Relaxed structures: MgS0.1875Se0.8125/Hg0.5625Zn0.4375S0.8125Te0.1875 on InP(001)

Each layer is strained to the substrate's lattice, and an alloy is one quasirandom cell.

A superlattice of the two layers (Hg15Mg24S24Se19Te5Zn9), relaxed in r2SCAN:
96
Lattice="8.3226 0 0 0 8.3226 0 0 0 34.5714" pbc="T T T"
Mg 0.032 0.043 0.68
Mg 0.005 4.164 0.716
Mg 4.126 4.316 0.979
Mg 4.091 8.176 0.991
S 1.985 0.012 2.23
Se 6.308 8.315 2.248
Se 1.987 4.158 2.313
Se 6.298 4.171 2.294
Mg 1.998 6.331 3.649
Mg 1.991 1.998 3.686
Mg 6.309 2.058 3.749
Mg 6.282 6.265 3.745
S 0.012 2.05 5.15
Se 4.13 2.052 5.103
Se 4.114 6.27 5.102
Se 0.014 6.266 5.221
Mg 0.008 4.077 6.537
Mg 4.143 4.159 6.55
Mg 4.091 0.002 6.625
Mg 0.055 0.078 6.611
S 2.069 0.01 8.014
Se 6.241 0.008 8.009
Se 2.07 4.143 8.032
Se 6.243 4.144 8.021
Mg 2.077 2.006 9.437
Mg 2.065 6.307 9.412
Mg 6.252 2.06 9.509
Mg 6.258 6.252 9.485
Se 4.141 2.034 10.924
Se 4.138 6.273 10.916
Se 0.029 2.027 10.961
Se 0.027 6.275 10.952
Mg 4.159 4.148 12.332
Mg 0.028 4.154 12.373
Mg 0.078 8.308 12.514
Mg 4.104 8.322 12.456
Se 2.112 4.135 13.827
Se 6.239 4.126 13.806
Se 6.225 0.004 13.889
S 2.121 8.321 13.908
Mg 2.193 6.253 15.244
Mg 2.086 2.042 15.302
Mg 6.196 6.198 15.282
Mg 6.284 2.093 15.364
S 0.043 2.107 16.619
Se 0.042 6.18 16.575
Se 4.163 2.189 16.808
Se 4.186 6.094 16.842
Hg 0.01 0.013 18.045
Zn 4.186 4.122 18.335
Hg 8.283 4.138 18.255
Hg 4.107 8.321 18.324
S 2.175 4.149 19.546
S 6.165 4.086 19.693
S 1.989 8.226 19.741
Te 6.339 0.064 19.944
Hg 1.999 2.058 21.053
Zn 6.422 2.34 21.216
Hg 2.012 6.097 21.182
Hg 6.242 6.041 21.445
Te 4.248 2.239 22.632
S 8.265 2.326 22.634
S 4.067 6.037 22.788
S 0.063 6.11 22.844
Hg 8.319 0.147 24.032
Zn 0.02 4.156 24.126
Hg 4.059 8.224 24.058
Zn 4.139 4.249 24.274
S 2.061 4.055 25.369
S 6.249 4.18 25.435
S 2.048 0.147 25.641
Te 6.208 8.29 25.776
Zn 2.114 2.196 26.794
Hg 2.178 6.18 26.833
Zn 6.209 2.343 26.893
Zn 6.239 5.945 26.971
S 0.03 2.259 27.974
S 4.132 2.321 28.105
S 8.253 6.084 28.114
S 4.3 6.047 28.283
Hg 8.3 0.048 29.154
Hg 4.124 0.112 29.469
Zn 4.171 4.128 29.633
Hg 8.307 4.141 29.783
S 1.991 8.256 30.851
S 2.233 4.152 30.952
Te 6.328 0.101 31.1
S 6.114 4.06 31.075
Hg 2.056 1.967 32.358
Hg 2.087 6.246 32.422
Zn 6.376 2.267 32.539
Hg 6.177 6.129 32.635
S 8.264 2.136 33.899
Te 4.244 2.091 34.007
S 0.046 6.234 34.014
S 4.074 6.241 34.098
